Relaxed crystal structures

TaW (Pm-3m), relaxed in r2SCAN:
{"group": "Pm-3m", "cell": {"a": 3.227}, "sites": [["Ta", "1a", 0, 0, 0], ["W", "1b", 0.5, 0.5, 0.5]]}

WOs (Pmma), relaxed in r2SCAN:
{"group": "Pmma", "cell": {"a": 4.479, "b": 2.796, "c": 4.785}, "sites": [["Os", "2f", 0.25, 0.5, 0.8224], ["W", "2e", 0.25, 0, 0.3227]]}

WOs (P-6m2), relaxed in r2SCAN:
{"group": "P-6m2", "cell": {"a": 2.779, "c": 4.471}, "sites": [["W", "1a", 0, 0, 0], ["Os", "1d", "1/3", "2/3", 0.5]]}

WIr (Pmma), relaxed in r2SCAN:
{"group": "Pmma", "cell": {"a": 4.456, "b": 2.766, "c": 4.827}, "sites": [["Ir", "2f", 0.25, 0.5, 0.8232], ["W", "2e", 0.25, 0, 0.3276]]}

TaW (Imma), relaxed in r2SCAN:
{"group": "Imma", "cell": {"a": 3.219, "b": 4.527, "c": 9.244}, "sites": [["Ta", "4e", 0, 0.25, 0.12], ["W", "4e", 0, 0.25, 0.6306]]}
